Relaxed structures from a DFT study of these cases:
- tetrakis(tert-butoxo)hafnium adsorbed on a full inhibitor layer of bis(dimethylamino)dimethylsilane (bound by SiMe2(NMe2)2 → SiC4H12N* + C2H6N*; 1.3 per nm²) on bare W(110)
- the reaction Hf(OtBu)4 → C16H35HfO4* + H* (by C-H scission; Hf(OtBu)4 = tetrakis(tert-butoxo)hafnium) at a full inhibitor layer of bis(dimethylamino)dimethylsilane (bound by SiMe2(NMe2)2 → SiC4H12N* + C2H6N*; 1.3 per nm²) on bare W(110)
- the reaction Hf(OtBu)4 → Hf(OtBu)3* + OtBu* (Hf(OtBu)4 = tetrakis(tert-butoxo)hafnium) at a full inhibitor layer of bis(dimethylamino)dimethylsilane (bound by SiMe2(NMe2)2 → SiC4H12N* + C2H6N*; 1.3 per nm²) on bare W(110)
- the reaction [C2H6N]* + Hf(OtBu)4 → OtBu* + [C2H6N]Hf(OtBu)3 (Hf(OtBu)4 = tetrakis(tert-butoxo)hafnium) at a full inhibitor layer of bis(dimethylamino)dimethylsilane (bound by SiMe2(NMe2)2 → SiC4H12N* + C2H6N*; 1.3 per nm²) on bare W(110)
- tetrakis(tert-butoxo)hafnium adsorbed on a full inhibitor layer of bis(dimethylamino)dimethylsilane (bound by SiMe2(NMe2)2 → SiC4H12N* + C2H6N*; 1.3 per nm²), less one molecule per cell, on bare W(110)
- the reaction Hf(OtBu)4 → C16H35HfO4* + H* (by C-H scission; Hf(OtBu)4 = tetrakis(tert-butoxo)hafnium) at a full inhibitor layer of bis(dimethylamino)dimethylsilane (bound by SiMe2(NMe2)2 → SiC4H12N* + C2H6N*; 1.3 per nm²), less one molecule per cell, on bare W(110)

They can include metastable forms and reference structures, such as a clean host or a free molecule. Learned potentials proposed many of the starting structures, and made any amorphous part.

A slab (C28H72HfN4O4Si2W84), relaxed in r2SCAN+rVV10 with the first 42 atoms held:
195
Lattice="12.9382 0 0 -5.9863 11.47 0 0 0 32.5" pbc="T T F"
W 3.862 0.273 6
W 11.586 0.819 6
W 6.373 1.365 6
W 1.159 1.912 6
W 8.883 2.458 6
W 3.669 3.004 6
W -1.545 3.55 6
W 6.179 4.096 6
W 0.965 4.643 6
W 8.69 5.189 6
W 3.476 5.735 6
W -1.738 6.281 6
W 5.986 6.827 6
W 0.772 7.374 6
W 8.497 7.92 6
W 3.283 8.466 6
W -1.931 9.012 6
W 5.793 9.558 6
W 0.579 10.104 6
W -4.635 10.651 6
W 3.09 11.197 6
W 0 0 8.235
W 7.724 0.546 8.235
W 2.51 1.092 8.235
W 10.235 1.639 8.235
W 5.021 2.185 8.235
W -0.193 2.731 8.235
W 7.531 3.277 8.235
W 2.317 3.823 8.235
W 10.042 4.37 8.235
W 4.828 4.916 8.235
W -0.386 5.462 8.235
W 7.338 6.008 8.235
W 2.124 6.554 8.235
W -3.09 7.101 8.235
W 4.635 7.647 8.235
W -0.579 8.193 8.235
W 7.145 8.739 8.235
W 1.931 9.285 8.235
W -3.283 9.832 8.235
W 4.441 10.378 8.235
W -0.772 10.924 8.235
W 3.872 0.271 10.449
W 11.575 0.797 10.472
W 6.381 1.381 10.498
W 1.152 1.931 10.464
W 8.875 2.444 10.48
W 3.668 2.994 10.48
W -1.544 3.551 10.45
W 6.184 4.1 10.492
W 0.972 4.644 10.476
W 8.689 5.197 10.486
W 3.47 5.717 10.478
W -1.728 6.298 10.474
W 5.988 6.835 10.462
W 0.786 7.381 10.459
W 8.483 7.908 10.477
W 3.298 8.479 10.468
W -1.932 9.004 10.472
W 5.791 9.556 10.47
W 0.573 10.108 10.473
W -4.639 10.649 10.463
W 3.076 11.192 10.486
W 2.506 1.09 12.634
W 10.239 1.636 12.592
W -0.199 2.698 12.601
W 10.098 4.378 12.581
W 4.788 4.919 12.589
W -0.359 5.457 12.584
W 2.108 6.582 12.61
W 4.644 7.632 12.596
W 7.161 8.71 12.624
W 1.902 9.279 12.639
W -3.309 9.859 12.593
W -0.793 10.931 12.584
W -5.982 11.463 12.612
W 7.728 0.58 12.744
W 5.006 2.201 12.7
W 7.495 3.317 12.71
W 7.42 6.018 12.715
W -3.044 7.089 12.725
W -0.604 8.225 12.726
W 2.292 3.836 12.803
W 4.469 10.372 12.776
N 7.589 4.69 14.474
N -1.84 7.709 14.484
H 9.738 4.543 14.741
H 7.679 1.447 14.777
H -2.734 9.642 14.792
Si 2.546 10.381 14.845
Si 3.019 2.002 14.916
H 5.532 4.746 14.942
H -1.046 5.778 14.855
H 5.607 2.427 14.988
N 4.388 10.382 15.044
H 0.272 2.638 15.081
N 2.155 3.637 15.093
H 10.665 0.997 15.289
C 8.796 4.691 15.303
H 4.409 8.273 15.285
C 6.497 4.88 15.438
C -1.278 6.704 15.399
C -2.36 8.77 15.356
H 12.097 0.003 15.546
C 7.911 0.598 15.469
H 0.22 4.374 15.475
H 5.977 9.072 15.501
C 4.759 2.164 15.647
C 0.787 3.454 15.61
H 3.776 4.906 15.579
C 11.013 0.052 15.713
C 4.903 9.162 15.691
H 2.181 5.623 15.784
H 8.907 5.646 15.835
C 2.762 4.7 15.904
H 6.531 5.893 15.862
H -0.366 7.077 15.88
H 6.996 0.415 16.034
H 8.752 3.874 16.037
H 2.132 8.189 15.999
H -3.186 8.391 15.971
H -1.572 9.166 16.014
H 1.187 0.719 16.111
H 8.666 1.011 16.142
H 4.99 1.184 16.069
H -2 6.429 16.182
C 1.884 9.233 16.197
H 0.794 9.321 16.183
C 2.244 0.924 16.275
H 6.561 4.152 16.258
H -3.218 11.436 16.291
H 4.767 2.899 16.457
H 0.805 3.197 16.678
H 10.811 0.033 16.793
H 4.728 9.201 16.775
H 2.764 4.423 16.968
H 10.18 2.317 17.176
H 2.246 9.512 17.193
H 2.372 1.396 17.258
H 7.57 10.017 17.282
H 3.754 7.144 17.527
H 7.763 2.101 17.92
H 7.459 8.395 17.987
H -3.965 9.315 18.099
C 7.884 9.393 18.12
C 10.472 2.589 18.191
H 1.355 7.406 18.179
H 10.502 3.679 18.256
H 11.478 2.202 18.374
H 4.045 5.794 18.637
C 4.026 6.883 18.551
H 5.032 7.265 18.749
H 0.651 0.572 18.799
C 8.066 2.456 18.906
H 7.984 3.545 18.925
O 9.543 0.593 19.149
C 9.494 2.013 19.214
H 1.501 5.984 19.23
C 1.606 7.071 19.186
C 7.416 9.994 19.441
O 6.002 10.066 19.419
C 3.031 7.489 19.538
O 3.112 8.908 19.461
H 7.377 2.042 19.646
C -4.984 11.41 19.616
H -3.892 11.421 19.612
H 0.898 7.519 19.886
Hf 4.206 10.427 19.979
H 7.407 8.11 20.497
H 0.651 0.359 20.562
C 9.898 2.457 20.618
C 7.829 9.11 20.613
H 9.844 3.543 20.717
H -4.022 9.024 20.676
H 10.924 2.144 20.832
C 3.375 7.063 20.964
H 3.296 5.98 21.083
H 4.398 7.361 21.212
H 9.238 2.005 21.361
H 7.46 9.535 21.55
H 2.695 7.543 21.67
O 4.229 10.612 21.881
H 6.4 11.441 23.12
H 11.155 1.244 23.185
C 4.377 10.706 23.284
H 5.716 9.012 23.355
H 8.73 0.637 23.467
C 11.444 0.27 23.584
H 4.012 8.599 23.596
H 2.267 10.409 23.615
C 4.783 9.336 23.82
C 3.037 11.137 23.871
H 11.604 0.368 24.659
H 4.928 9.37 24.902
H 3.095 11.217 24.959

A slab (C28H72HfN4O4Si2W84), relaxed in r2SCAN+rVV10 with the first 42 atoms held:
195
Lattice="12.9382 0 0 -5.9863 11.47 0 0 0 32.5" pbc="T T F"
W 3.862 0.273 6
W 11.586 0.819 6
W 6.373 1.365 6
W 1.159 1.912 6
W 8.883 2.458 6
W 3.669 3.004 6
W -1.545 3.55 6
W 6.179 4.096 6
W 0.965 4.643 6
W 8.69 5.189 6
W 3.476 5.735 6
W -1.738 6.281 6
W 5.986 6.827 6
W 0.772 7.374 6
W 8.497 7.92 6
W 3.283 8.466 6
W -1.931 9.012 6
W 5.793 9.558 6
W 0.579 10.104 6
W -4.635 10.651 6
W 3.09 11.197 6
W 0 0 8.235
W 7.724 0.546 8.235
W 2.51 1.092 8.235
W 10.235 1.639 8.235
W 5.021 2.185 8.235
W -0.193 2.731 8.235
W 7.531 3.277 8.235
W 2.317 3.823 8.235
W 10.042 4.37 8.235
W 4.828 4.916 8.235
W -0.386 5.462 8.235
W 7.338 6.008 8.235
W 2.124 6.554 8.235
W -3.09 7.101 8.235
W 4.635 7.647 8.235
W -0.579 8.193 8.235
W 7.145 8.739 8.235
W 1.931 9.285 8.235
W -3.283 9.832 8.235
W 4.441 10.378 8.235
W -0.772 10.924 8.235
W 3.872 0.271 10.447
W -1.544 3.551 10.45
W 11.575 0.797 10.472
W 6.38 1.381 10.497
W 1.151 1.931 10.462
W 8.875 2.444 10.48
W 3.668 2.994 10.48
W 6.184 4.099 10.493
W 0.972 4.644 10.476
W 8.688 5.198 10.487
W 3.47 5.716 10.479
W -1.728 6.298 10.475
W 5.989 6.835 10.463
W 0.787 7.381 10.46
W 8.484 7.908 10.478
W 3.299 8.478 10.467
W -1.932 9.003 10.472
W 5.79 9.555 10.47
W 0.573 10.107 10.472
W -4.64 10.649 10.463
W 3.077 11.191 10.487
W 2.504 1.088 12.631
W 10.237 1.638 12.592
W -0.199 2.696 12.598
W 10.098 4.379 12.581
W 4.79 4.92 12.589
W -0.359 5.457 12.585
W 2.109 6.579 12.611
W 4.644 7.636 12.597
W 7.16 8.71 12.627
W 1.91 9.276 12.644
W -3.311 9.858 12.594
W -0.795 10.93 12.582
W -5.983 11.461 12.61
W 7.724 0.581 12.735
W 5.003 2.202 12.701
W 7.494 3.315 12.712
W 7.422 6.016 12.717
W -3.042 7.093 12.728
W -0.601 8.224 12.727
W 2.291 3.834 12.8
W 4.466 10.377 12.782
N 7.608 4.677 14.475
N -1.831 7.709 14.488
H 9.762 4.519 14.723
H 7.664 1.414 14.782
H -1.053 5.77 14.849
H -2.724 9.639 14.804
Si 3.014 1.984 14.917
Si 2.547 10.36 14.852
H 5.605 2.424 14.969
H 5.557 4.752 14.962
N 4.387 10.469 15.045
H 0.271 2.628 15.086
N 2.155 3.622 15.082
H 10.497 1.109 15.24
C 8.824 4.675 15.291
H 4.571 8.375 15.322
C -1.265 6.7 15.395
C -2.324 8.78 15.366
C 7.841 0.55 15.471
H 0.226 4.367 15.471
H 3.783 4.887 15.547
C 6.527 4.871 15.451
H 11.996 0.233 15.556
C 4.756 2.17 15.633
C 0.791 3.446 15.608
H 6.06 9.299 15.572
C 10.908 0.202 15.695
C 4.976 9.305 15.733
H 2.193 5.603 15.787
H 8.946 5.631 15.818
H 6.879 0.339 15.933
C 2.775 4.679 15.889
H 6.575 5.881 15.88
H -0.34 7.062 15.86
H 8.788 3.859 16.028
H 2.333 8.164 16.049
H -3.123 8.409 16.02
H -1.512 9.188 15.987
H 1.207 0.677 16.137
H 4.992 1.201 16.076
H 8.516 0.96 16.227
H -1.975 6.434 16.191
H 0.875 9.143 16.175
C 1.966 9.178 16.214
C 2.259 0.91 16.294
H 6.591 4.138 16.266
H -3.181 11.434 16.318
H 4.766 2.921 16.428
H 0.817 3.194 16.676
H 10.679 0.195 16.77
H 4.762 9.343 16.809
H 2.797 4.393 16.95
H 2.263 9.515 17.213
H 2.377 1.393 17.273
H 4.103 6.981 17.279
H -0.094 10.871 17.551
H 6.818 10.598 17.729
H -0.757 1.571 17.865
H 6.912 1.681 17.986
H 4.602 5.555 18.205
C 4.496 6.643 18.239
H 1.762 6.987 18.191
H 5.487 7.081 18.379
C -0.476 10.862 18.572
H -1.487 11.277 18.568
C 7.094 10.618 18.784
C -0.489 1.579 18.923
H -0.524 9.823 18.906
H -4.776 10.836 18.851
C 6.529 1.647 19.007
H 0.553 1.897 19.008
H 5.549 2.132 19.024
H 2.11 5.482 19.063
C 2.144 6.572 19.126
H 6.91 9.627 19.207
H -1.121 2.306 19.435
C 3.568 7.064 19.375
O 3.545 8.477 19.434
O 1.737 11.1 19.444
O 4.898 11.32 19.425
C 6.429 0.201 19.485
C 12.257 0.193 19.532
H 7.209 2.208 19.653
H 1.491 6.892 19.941
Hf 3.381 10.29 20.052
H 4.132 5.448 20.714
C 4.091 6.539 20.71
C 5.92 0.146 20.923
H 5.095 6.925 20.898
C 12.64 0.208 21.01
H 4.92 0.578 21.002
H 0.749 0.491 21.141
H -0.109 10.58 21.266
H 6.507 10.687 21.445
H 3.438 6.866 21.522
H 6.592 0.702 21.582
H 12.015 0.919 21.554
O 3.401 10.262 21.96
H 2.056 8.449 23.316
H 4.59 8.402 23.383
H 1.204 10.001 23.403
C 3.356 10.172 23.37
H 10.261 0.638 23.626
H 8.491 0.676 23.565
H 5.492 9.917 23.552
C 2.073 9.446 23.761
C 4.58 9.393 23.84
C 9.353 0.119 23.936
H 1.998 9.343 24.845
H 4.575 9.278 24.925
H 9.315 0.103 25.027

A slab (C12H36N4Si2W84), relaxed in r2SCAN+rVV10 with the first 42 atoms held:
138
Lattice="12.9382 0 0 -5.9863 11.47 0 0 0 25" pbc="T T F"
W 3.862 0.273 6
W 11.586 0.819 6
W 6.373 1.365 6
W 1.159 1.912 6
W 8.883 2.458 6
W 3.669 3.004 6
W -1.545 3.55 6
W 6.179 4.096 6
W 0.965 4.643 6
W 8.69 5.189 6
W 3.476 5.735 6
W -1.738 6.281 6
W 5.986 6.827 6
W 0.772 7.374 6
W 8.497 7.92 6
W 3.283 8.466 6
W -1.931 9.012 6
W 5.793 9.558 6
W 0.579 10.104 6
W -4.635 10.651 6
W 3.09 11.197 6
W 0 0 8.235
W 7.724 0.546 8.235
W 2.51 1.092 8.235
W 10.235 1.639 8.235
W 5.021 2.185 8.235
W -0.193 2.731 8.235
W 7.531 3.277 8.235
W 2.317 3.823 8.235
W 10.042 4.37 8.235
W 4.828 4.916 8.235
W -0.386 5.462 8.235
W 7.338 6.008 8.235
W 2.124 6.554 8.235
W -3.09 7.101 8.235
W 4.635 7.647 8.235
W -0.579 8.193 8.235
W 7.145 8.739 8.235
W 1.931 9.285 8.235
W -3.283 9.832 8.235
W 4.441 10.378 8.235
W -0.772 10.924 8.235
W 3.871 0.271 10.447
W -1.544 3.551 10.449
W 11.574 0.797 10.472
W 6.38 1.38 10.497
W 1.151 1.932 10.462
W 8.874 2.443 10.48
W 3.668 2.993 10.48
W 6.184 4.099 10.492
W 0.972 4.644 10.476
W 8.689 5.197 10.485
W 3.47 5.717 10.479
W -1.728 6.298 10.474
W 5.989 6.834 10.462
W 0.787 7.383 10.461
W 8.484 7.908 10.477
W 3.299 8.479 10.468
W -1.932 9.004 10.472
W 5.79 9.555 10.47
W 0.573 10.107 10.474
W -4.64 10.649 10.463
W 3.075 11.19 10.489
W 2.503 1.09 12.633
W 10.234 1.637 12.592
W -0.2 2.698 12.597
W 10.097 4.38 12.579
W 4.79 4.919 12.589
W -0.358 5.457 12.584
W 2.109 6.579 12.612
W 4.645 7.635 12.596
W 7.159 8.711 12.624
W -3.311 9.86 12.593
W -0.794 10.931 12.582
W 6.954 11.461 12.609
W 7.724 0.58 12.735
W 5.004 2.202 12.696
W 7.496 3.313 12.711
W 7.42 6.016 12.715
W -3.044 7.094 12.725
W -0.601 8.225 12.728
W 1.91 9.277 12.655
W 2.293 3.833 12.804
W 4.463 10.376 12.786
N 7.608 4.676 14.468
N -1.839 7.713 14.482
H 9.764 4.552 14.715
H 7.624 1.385 14.8
H -1.057 5.778 14.849
H -2.741 9.642 14.792
Si 2.991 1.98 14.931
H 5.557 4.72 14.95
Si 2.545 10.342 14.88
H 5.576 2.4 14.989
H 0.257 2.655 15.076
N 2.151 3.629 15.088
N 4.392 10.456 15.054
H 10.508 1.094 15.252
C 8.823 4.677 15.286
H 4.578 8.36 15.326
C 6.523 4.844 15.444
C -1.275 6.707 15.394
C -2.334 8.787 15.356
H 12.012 0.217 15.539
C 7.838 0.536 15.497
H 0.227 4.394 15.463
H 6.074 9.282 15.544
C 0.781 3.467 15.603
H 3.791 4.875 15.561
C 10.928 0.187 15.695
C 4.731 2.14 15.654
C 4.994 9.288 15.726
H 2.208 5.62 15.76
H 8.93 5.625 15.829
C 2.774 4.69 15.892
H 6.56 5.846 15.889
H -0.354 7.074 15.862
H 6.891 0.316 15.989
H 8.8 3.847 16.006
H -3.13 8.415 16.014
H -1.523 9.202 15.971
H 1.154 0.686 16.117
H 4.963 1.159 16.073
H 8.523 0.974 16.227
H 6.593 4.097 16.245
H -1.989 6.441 16.186
H 2.344 8.181 16.17
C 2.205 0.908 16.292
H 0.906 9.191 16.305
C 1.998 9.207 16.299
H -3.245 11.426 16.316
H 4.751 2.873 16.465
H 0.795 3.211 16.671
H 10.721 0.181 16.775
H 4.804 9.327 16.807
H 2.776 4.422 16.958
H 2.316 1.38 17.277
H 2.343 9.587 17.268

A slab (C28H72HfN4O4Si2W84), relaxed in r2SCAN+rVV10 with the first 42 atoms held:
195
Lattice="12.9382 0 0 -5.9863 11.47 0 0 0 32.5" pbc="T T F"
W 3.862 0.273 6
W 11.586 0.819 6
W 6.373 1.365 6
W 1.159 1.912 6
W 8.883 2.458 6
W 3.669 3.004 6
W -1.545 3.55 6
W 6.179 4.096 6
W 0.965 4.643 6
W 8.69 5.189 6
W 3.476 5.735 6
W -1.738 6.281 6
W 5.986 6.827 6
W 0.772 7.374 6
W 8.497 7.92 6
W 3.283 8.466 6
W -1.931 9.012 6
W 5.793 9.558 6
W 0.579 10.104 6
W -4.635 10.651 6
W 3.09 11.197 6
W 0 0 8.235
W 7.724 0.546 8.235
W 2.51 1.092 8.235
W 10.235 1.639 8.235
W 5.021 2.185 8.235
W -0.193 2.731 8.235
W 7.531 3.277 8.235
W 2.317 3.823 8.235
W 10.042 4.37 8.235
W 4.828 4.916 8.235
W -0.386 5.462 8.235
W 7.338 6.008 8.235
W 2.124 6.554 8.235
W -3.09 7.101 8.235
W 4.635 7.647 8.235
W -0.579 8.193 8.235
W 7.145 8.739 8.235
W 1.931 9.285 8.235
W -3.283 9.832 8.235
W 4.441 10.378 8.235
W -0.772 10.924 8.235
W 6.364 1.375 10.443
W 3.876 0.276 10.453
W 11.574 0.797 10.479
W 1.163 1.931 10.467
W 8.888 2.452 10.481
W 3.663 2.994 10.489
W -1.555 3.544 10.469
W 6.177 4.105 10.475
W 0.967 4.639 10.454
W 8.697 5.219 10.486
W 3.472 5.714 10.475
W -1.742 6.286 10.482
W 5.976 6.84 10.464
W 0.79 7.377 10.453
W 8.482 7.901 10.498
W 3.298 8.491 10.479
W -1.941 8.987 10.469
W 5.795 9.563 10.48
W 0.58 10.103 10.469
W -4.63 10.65 10.459
W 3.094 11.194 10.506
W -0.002 0.029 12.608
W -0.145 2.714 12.572
W 7.527 3.266 12.555
W 4.839 4.931 12.61
W -0.348 5.427 12.584
W 2.132 6.522 12.556
W 4.647 7.667 12.617
W 7.151 8.793 12.635
W -3.305 9.868 12.567
W -0.785 10.916 12.577
W 7.747 0.519 12.673
W 2.52 1.1 12.661
W 5.07 2.173 12.696
W 10.096 4.361 12.662
W -0.641 8.199 12.659
W 1.878 9.262 12.703
W 10.206 1.675 12.751
W 2.349 3.817 12.819
W 7.373 6.045 12.756
W -3.081 7.082 12.833
W 4.457 10.392 12.793
H 5.634 6.245 13.72
H 1.379 8.183 14.375
N 10.117 3.133 14.49
N -1.635 7.794 14.529
H 6.009 2.231 14.67
H -0.769 3.49 14.765
H -0.783 5.876 14.838
C 8.202 6.34 14.807
Si 2.346 10.743 14.848
Si 3.342 2.105 14.856
H 8.027 2.917 14.879
H 9.312 6.325 14.93
H 6.938 8.861 14.924
H -2.486 9.724 14.855
H 7.96 5.289 15.016
N 2.685 3.814 15.097
H 4.54 4.86 15.12
N 4.152 10.443 15.095
C 1.651 8.96 15.169
H 10.517 1.015 15.292
H 4.239 8.329 15.332
H -4.279 8.954 15.331
C 5.168 2.192 15.403
C 8.978 3.08 15.406
C -1.669 3.341 15.369
C -1.051 6.777 15.405
C -1.926 8.947 15.392
C 3.579 4.835 15.646
H 3.12 5.825 15.553
H 5.92 11.459 15.644
H 0.844 2.973 15.652
C 7.694 8.638 15.701
H 0.701 9.127 15.668
H -1.01 9.437 15.746
C 10.82 0.085 15.762
H 0.921 4.744 15.771
H 2.301 8.389 15.828
C 1.473 3.814 15.925
H -0.147 7.149 15.903
C 4.467 9.244 15.883
H 5.357 1.273 15.96
H 8.915 4.001 15.995
H -1.799 4.245 15.977
C 7.667 7.157 16.002
H 9.089 2.251 16.112
H 11.425 2.502 16.059
H 5.328 3.058 16.05
H 5.523 9.244 16.113
H 1.557 0.855 16.155
H -1.756 6.451 16.182
H 3.145 0.101 16.275
C 2.621 1.06 16.278
O 6.322 6.774 16.331
H -2.496 8.653 16.28
C 1.728 11.453 16.515
H 7.703 1.067 16.577
H 7.437 9.246 16.573
H 3.768 4.643 16.714
H 0.704 11.106 16.671
H 10.572 0.112 16.835
H 3.916 9.247 16.832
H 1.738 3.727 16.986
H -3.371 7.107 17.095
C 8.523 6.835 17.239
H 2.79 1.534 17.253
H 2.337 11.059 17.337
H 8.476 5.764 17.446
H 7.124 3.34 17.686
H 1.105 6.316 17.678
H 1.645 8.768 17.995
Hf 5.539 6.837 18.133
O 3.595 6.953 18.104
H 8.174 7.384 18.12
H 4.696 3.064 18.317
H 7.258 10.73 18.387
C 7.376 3.321 18.749
C 1.432 6.147 18.706
H 1.787 5.118 18.789
H 8.297 3.889 18.898
H -4.413 9.591 18.869
H 7.556 2.284 19.04
C 2.051 8.557 18.985
O 6.003 5.243 19.093
C 2.55 7.118 19.059
O 6.15 8.408 19.056
H 2.874 9.25 19.177
C -5.229 10.215 19.238
C 4.96 3.113 19.375
H 0.576 6.275 19.372
C 6.237 3.93 19.563
H 5.039 10.731 19.56
H 5.09 2.093 19.741
H 1.268 8.737 19.725
H 4.133 3.574 19.918
H -4.81 10.967 19.91
C 6.663 9.369 19.961
C 5.509 10.254 20.423
H 3.475 5.794 20.5
C 3.09 6.815 20.456
H 3.903 7.502 20.707
H 8.099 7.985 20.79
H 4.755 9.661 20.944
C 6.61 4.019 21.039
C 7.287 8.627 21.139
H 5.863 11.034 21.1
H 7.498 4.641 21.162
H 2.309 6.924 21.212
H 6.816 3.029 21.451
H 5.792 4.469 21.605
H 6.538 7.998 21.625
H 7.688 9.325 21.876

A slab (C28H72HfN4O4Si2W84), relaxed in r2SCAN+rVV10 with the first 42 atoms held:
195
Lattice="12.9382 0 0 -5.9863 11.47 0 0 0 32.5" pbc="T T F"
W 3.862 0.273 6
W 11.586 0.819 6
W 6.373 1.365 6
W 1.159 1.912 6
W 8.883 2.458 6
W 3.669 3.004 6
W -1.545 3.55 6
W 6.179 4.096 6
W 0.965 4.643 6
W 8.69 5.189 6
W 3.476 5.735 6
W -1.738 6.281 6
W 5.986 6.827 6
W 0.772 7.374 6
W 8.497 7.92 6
W 3.283 8.466 6
W -1.931 9.012 6
W 5.793 9.558 6
W 0.579 10.104 6
W -4.635 10.651 6
W 3.09 11.197 6
W 0 0 8.235
W 7.724 0.546 8.235
W 2.51 1.092 8.235
W 10.235 1.639 8.235
W 5.021 2.185 8.235
W -0.193 2.731 8.235
W 7.531 3.277 8.235
W 2.317 3.823 8.235
W 10.042 4.37 8.235
W 4.828 4.916 8.235
W -0.386 5.462 8.235
W 7.338 6.008 8.235
W 2.124 6.554 8.235
W -3.09 7.101 8.235
W 4.635 7.647 8.235
W -0.579 8.193 8.235
W 7.145 8.739 8.235
W 1.931 9.285 8.235
W -3.283 9.832 8.235
W 4.441 10.378 8.235
W -0.772 10.924 8.235
W 6.366 1.379 10.449
W 3.878 0.27 10.452
W 11.579 0.798 10.468
W 1.161 1.93 10.467
W 8.889 2.451 10.479
W 3.664 2.994 10.485
W -1.555 3.544 10.472
W 6.173 4.112 10.477
W 0.967 4.638 10.458
W 8.696 5.214 10.504
W 3.47 5.714 10.479
W -1.742 6.286 10.482
W 5.973 6.836 10.465
W 0.79 7.378 10.456
W 8.48 7.899 10.498
W 3.294 8.487 10.482
W -1.941 8.987 10.47
W 5.795 9.56 10.471
W 0.581 10.103 10.471
W -4.627 10.651 10.455
W 3.088 11.197 10.496
W 0.014 0.035 12.61
W -0.161 2.707 12.58
W 7.513 3.254 12.564
W 4.829 4.923 12.615
W -0.363 5.415 12.591
W 2.127 6.527 12.565
W 4.64 7.656 12.629
W 7.16 8.789 12.601
W -3.306 9.862 12.581
W -0.786 10.912 12.584
W 7.744 0.49 12.68
W 2.521 1.088 12.653
W 10.194 1.664 12.741
W 5.057 2.171 12.69
W 10.099 4.354 12.667
W -0.628 8.2 12.653
W 1.875 9.259 12.714
W 4.477 10.396 12.738
W 2.343 3.817 12.812
W 7.368 6.067 12.782
W -3.084 7.088 12.833
H 5.626 6.22 13.749
N 9.822 3.1 14.457
H 7.706 3.669 14.528
N -1.577 7.723 14.502
H 1.337 8.325 14.569
H 5.943 2.348 14.708
H -0.864 5.734 14.764
C 8.299 6.365 14.827
H 9.357 6.76 14.849
Si 2.585 10.738 14.842
Si 3.311 2.069 14.862
H 4.015 8.143 14.958
H -2.718 9.451 14.99
N 4.368 10.24 14.975
C 8.484 3.032 15.054
N 2.574 3.746 15.092
H 8.483 5.323 15.081
H 8.11 2.02 15.169
H -1.148 3.257 15.162
H 4.37 4.875 15.233
H 7.651 8.979 15.232
C -0.965 6.681 15.326
H 5.681 8.639 15.286
C 1.696 9.092 15.314
H 11.018 0.714 15.431
C 5.122 2.21 15.444
C -1.883 8.861 15.386
H 0.714 2.846 15.46
C 4.644 8.89 15.467
H -1.035 9.546 15.496
H 6.291 10.954 15.466
C 10.78 3.279 15.56
H 2.89 5.755 15.643
H 0.754 4.606 15.702
C 3.394 4.785 15.72
H 0.019 6.98 15.699
C 5.242 11.158 15.718
C 1.31 3.677 15.836
H 0.788 9.415 15.824
H 5.359 1.271 15.95
H 8.465 3.526 16.035
H 2.311 8.519 16.01
H 1.537 0.769 16.129
H 5.236 3.046 16.142
H 10.621 4.244 16.059
C 7.738 6.981 16.147
H 3.139 0.043 16.247
H -1.596 6.423 16.189
C 7.838 8.505 16.204
C 2.596 0.992 16.262
H 10.672 2.492 16.317
O 6.378 6.585 16.38
H -2.158 8.504 16.387
C 8.312 0.092 16.549
H -4.107 8.821 16.511
H 4.437 8.808 16.546
H 7.268 0.38 16.686
H 8.932 0.968 16.731
H 3.541 4.557 16.788
H 5.103 11.034 16.802
H 1.501 3.519 16.907
H 7.128 8.901 16.933
H 2.748 1.457 17.243
H -3.313 6.624 17.203
H 8.447 5.307 17.331
C 8.563 6.393 17.307
H 2.575 10.811 17.308
H 1.086 7.297 17.495
H 7.105 2.704 17.81
H 1.295 5.604 17.967
O 3.623 6.851 18.1
Hf 5.534 6.467 18.153
C 1.254 6.628 18.339
H 8.244 6.804 18.27
H 4.693 2.37 18.455
H 2.361 9.104 18.628
H 6.716 10.364 18.775
C 7.346 2.892 18.858
H 8.209 3.561 18.904
O 5.807 4.716 18.888
H 0.407 6.717 19.024
C 2.557 6.996 19.035
H 7.62 1.941 19.32
O 6.268 7.8 19.315
H -4.257 8.917 19.267
C 4.949 2.577 19.496
C 2.514 8.451 19.49
C 6.147 3.52 19.561
H 5.206 10.182 19.683
C 6.295 10.145 19.758
H 2.861 5.034 19.882
H 5.172 1.629 19.991
H 4.084 3.028 19.986
H 3.457 8.724 19.967
C 2.805 6.069 20.223
H 1.701 8.619 20.199
C 6.751 8.767 20.231
C 8.275 8.698 20.256
H 6.622 10.921 20.452
H 8.606 7.702 20.558
H 3.749 6.321 20.717
C 6.487 3.87 21.007
H 7.323 4.573 21.033
H 2.003 6.152 20.96
H -4.259 9.426 20.963
H 5.627 4.335 21.492
H 6.765 2.978 21.571
C 6.181 8.445 21.609
H 5.09 8.494 21.591
H 6.476 7.437 21.908
H 6.545 9.151 22.356
